Relaxed structures from a DFT study of the aqueous oxidation of the Si-Si bond of SiHF2-SiH3 (a cluster model of silicon) by H2O2; 3 further explicit waters, multistep oxidation

They can include metastable forms and fragments. Learned potentials proposed many of the starting structures.

The reactants' complex (2 F, 12 H, 5 O and 2 Si atoms, singlet), relaxed in B3LYP-D4 in a continuum of water:
21
pbc="F F F"
F 1.023 -1.307 0.55
Si -0.33 -2.19 0.317
F 0.227 -3.684 0.69
Si -0.957 -2.27 -1.941
O -1.123 1.121 -1.034
O -1.409 0.152 -0.008
O 1.491 2.604 1.435
O -0.882 1.504 2.193
O 1.598 1.066 -0.873
H -1.283 -1.908 1.403
H -2.403 -1.968 -2.069
H -0.69 -3.632 -2.473
H -0.16 -1.284 -2.71
H -0.131 1.122 -1.068
H -1.264 0.672 0.844
H 1.652 2.101 0.604
H 2.233 2.375 2.016
H -1.505 2.226 2.365
H -0.019 1.946 1.983
H 2.171 1.204 -1.644
H 1.761 0.152 -0.58

The products' complex (2 F, 12 H, 5 O and 2 Si atoms, singlet), relaxed in B3LYP-D4 in a continuum of water:
21
pbc="F F F"
F 2.874 -0.118 -0.17
Si 1.396 0.788 -0.149
F -0.056 1.733 -0.075
Si 1.393 -1.308 -2.355
O 0.711 -0.197 -1.329
O 1.098 0.292 1.448
O -1.338 -0.348 2.003
O -2.032 2.114 1.767
O -1.829 -1.091 -0.401
H 2.148 2.006 -0.505
H 1.856 -2.513 -1.625
H 2.521 -0.714 -3.109
H 0.324 -1.705 -3.302
H -1 -0.768 -0.822
H -0.34 -0.146 1.88
H -1.758 0.586 2.019
H 1.772 -0.307 1.804
H -1.615 -0.741 1.093
H -1.378 2.193 1.037
H -2.896 2.289 1.362
H -1.851 -2.046 -0.572

An intermediate (2 F, 12 H, 5 O and 2 Si atoms, singlet), relaxed in B3LYP-D4 in a continuum of water:
21
pbc="F F F"
F -0.804 -3.359 0.702
Si -0.032 -1.858 1.047
F -1.509 -1.167 1.414
Si 0.725 -1.796 -1.192
O 0.745 0.226 2.664
O 0.811 -0.242 1.283
O -2.528 1.046 0.054
O -0.081 1.839 0.132
O 0.848 2.198 -2.255
H 0.646 -2.404 2.244
H -0.444 -1.872 -2.113
H 1.562 -3.002 -1.447
H 1.531 -0.61 -1.587
H 1.68 0.181 2.93
H 1.425 2.977 -2.315
H -3.155 1.578 0.571
H -1.078 1.622 0.059
H 0.344 0.995 0.557
H 0.297 1.97 -0.805
H -2.392 0.228 0.572
H 1.41 1.448 -2.514
